Relaxed structures from a DFT study of one Bi atom on free-standing graphene with a single C vacancy

They can include metastable forms and reference structures, such as a clean host or a free molecule. Learned potentials proposed many of the starting structures, and made any amorphous part.

A slab (BiC71, net moment 1 μB), relaxed in r2SCAN+rVV10:
72
Lattice="14.7285 0 0 -7.3642 12.7552 0 0 0 14" pbc="T T F"
C -0.004 8.503 5.736
C -2.459 5.669 5.849
C -0.003 5.669 5.845
C -1.231 6.377 5.798
C 1.224 6.376 5.8
C 11.041 6.376 5.849
C -3.685 7.792 5.849
C -1.231 7.794 5.752
C 1.224 7.794 5.753
C -2.459 8.502 5.797
C 2.452 8.502 5.798
C -2.457 9.92 5.844
C -0.004 9.921 5.753
C 2.45 9.919 5.842
C -1.231 10.629 5.8
C 1.224 10.629 5.798
C 7.361 0.001 5.855
C 7.361 1.416 5.901
C 6.13 2.124 5.945
C 8.591 2.124 5.94
C 6.133 3.542 5.944
C 8.588 3.542 5.939
C 4.904 4.249 5.945
C 9.817 4.249 5.937
C 7.36 4.251 5.927
C 2.453 5.669 5.855
C 4.906 5.668 5.901
C 7.361 5.668 5.939
C 9.816 5.668 5.895
C 3.68 6.376 5.854
C 6.134 6.379 5.94
C 8.587 6.38 5.937
C 3.678 7.792 5.851
C -1.229 12.046 5.855
C 1.222 12.046 5.851
C 4.914 -0.001 5.979
C 9.807 -0.001 5.971
C 4.907 1.415 6.031
C 9.815 1.415 6.023
C 3.678 3.543 6.031
C 11.044 3.543 6.022
C -0.004 4.26 6.013
C 2.456 4.258 5.979
C 12.266 4.258 5.972
C 6.132 7.794 6.022
C 8.589 7.794 6.022
C 4.902 8.495 5.971
C 9.819 8.496 5.971
C -3.678 10.624 6.011
C 3.67 10.624 6.007
C -1.238 3.563 6.106
C 1.231 3.563 6.11
C -4.899 9.903 6.104
C 4.892 9.904 6.102
C -3.664 12.042 6.109
C 3.658 12.041 6.102
C 3.673 2.122 6.169
C 11.048 2.122 6.159
C 7.361 8.509 6.159
C 2.471 1.428 6.45
C 12.25 1.428 6.442
C 7.36 9.897 6.441
C -1.24 2.188 6.473
C 1.233 2.188 6.477
C -6.091 10.589 6.471
C 6.084 10.589 6.469
C -4.855 12.731 6.475
C 4.847 12.731 6.47
C -0.004 1.637 6.825
C -5.95 11.935 6.822
C 5.942 11.935 6.821
Bi 7.36 12.753 8.264
